Relaxed crystal structures

LiTiVO4 (P43), relaxed in r2SCAN+U:
{"group": "P4_3", "cell": {"a": 5.938, "c": 8.303}, "sites": [["Li", "4a", 0.2462, 0.2498, 0], ["Ti", "4a", 0.0013, 0.2562, 0.3784], ["V", "4a", 0.2535, 0.4998, 0.6227], ["O", "4a", 0.0207, 0.241, 0.6102], ["O", "4a", 0.0282, 0.7527, 0.6384], ["O", "4a", 0.2382, 0.4795, 0.384], ["O", "4a", 0.2477, 0.5276, 0.8648]]}

Li2VSiO5 (P4/nmm), relaxed in r2SCANh:
{"group": "P4/nmm", "origin": 2, "cell": {"a": 6.321, "c": 4.442}, "sites": [["Li", "4d", 0, 0, 0], ["V", "2c", 0.25, 0.25, 0.4159], ["Si", "2b", 0.75, 0.25, 0.5], ["O", "2c", 0.25, 0.25, 0.7824], ["O", "8i", 0.25, 0.5435, 0.2817]]}

Li4V5O10 (P1), relaxed in r2SCAN+U:
{"group": "P1", "cell": {"a": 5.048, "b": 5.13, "c": 7.659, "alpha": 71.52, "beta": 72.23, "gamma": 80.99}, "sites": [["Li", "1a", 0, 0, 0], ["Li", "1a", 0.0053, 0.8392, 0.3788], ["Li", "1a", 0.004, 0.3774, 0.2066], ["Li", "1a", 0.4873, 0.1007, 0.2969], ["V", "1a", 0.0141, 0.6133, 0.778], ["V", "1a", 0.4982, 0.7006, 0.1024], ["V", "1a", 0.5157, 0.93, 0.6728], ["V", "1a", 0.5106, 0.3003, 0.8929], ["V", "1a", 0.5313, 0.5101, 0.4718], ["O", "1a", 0.2726, 0.8227, 0.5453], ["O", "1a", 0.2721, 0.6655, 0.9225], ["O", "1a", 0.2854, 0.4843, 0.3057], ["O", "1a", 0.2881, 0.0534, 0.1213], ["O", "1a", 0.2911, 0.2832, 0.7269], ["O", "1a", 0.7243, 0.1615, 0.4412], ["O", "1a", 0.73, 0.9336, 0.8546], ["O", "1a", 0.7464, 0.5717, 0.6473], ["O", "1a", 0.7449, 0.7457, 0.2405], ["O", "1a", 0.7637, 0.3881, 0.0189]]}

Li4V5O10 (P-1), relaxed in r2SCAN+U:
{"group": "P-1", "cell": {"a": 5.069, "b": 7.64, "c": 5.151, "alpha": 96.96, "beta": 70.63, "gamma": 107.87}, "sites": [["Li", "2i", 0.6846, 0.3848, 0.502], ["Li", "2i", 0.9008, 0.8084, 0.4993], ["V", "1a", 0, 0, 0], ["V", "2i", 0.1964, 0.4089, 0.0022], ["V", "2i", 0.4045, 0.8056, 0.0046], ["O", "2i", 0.2468, -0.001, 0.2263], ["O", "2i", 0.4593, 0.4019, 0.2273], ["O", "2i", 0.6623, 0.7873, 0.2149], ["O", "2i", 0.8669, 0.2127, 0.2125], ["O", "2i", 0.0574, 0.5997, 0.2352]]}

LiVO(AsO4) (P21/m), relaxed in r2SCAN+U:
{"group": "P2_1/m", "cell": {"a": 6.53, "b": 6.447, "c": 4.585, "beta": 86.7}, "sites": [["Li", "2a", 0, 0, 0], ["V", "2e", 0.239, 0.25, 0.4091], ["As", "2e", 0.744, 0.25, 0.5179], ["O", "2e", 0.1923, 0.25, 0.7577], ["O", "2e", 0.5333, 0.25, 0.3318], ["O", "2e", 0.9478, 0.25, 0.2675], ["O", "4f", 0.2334, 0.5385, 0.2694]]}

Li2GeVO5 (P4/nmm), relaxed in r2SCAN+U:
{"group": "P4/nmm", "origin": 2, "cell": {"a": 6.508, "c": 4.511}, "sites": [["Li", "4d", 0, 0, 0], ["V", "2c", 0.25, 0.25, 0.4046], ["Ge", "2b", 0.75, 0.25, 0.5], ["O", "2c", 0.25, 0.25, 0.7672], ["O", "8i", 0.25, 0.5356, 0.2655]]}
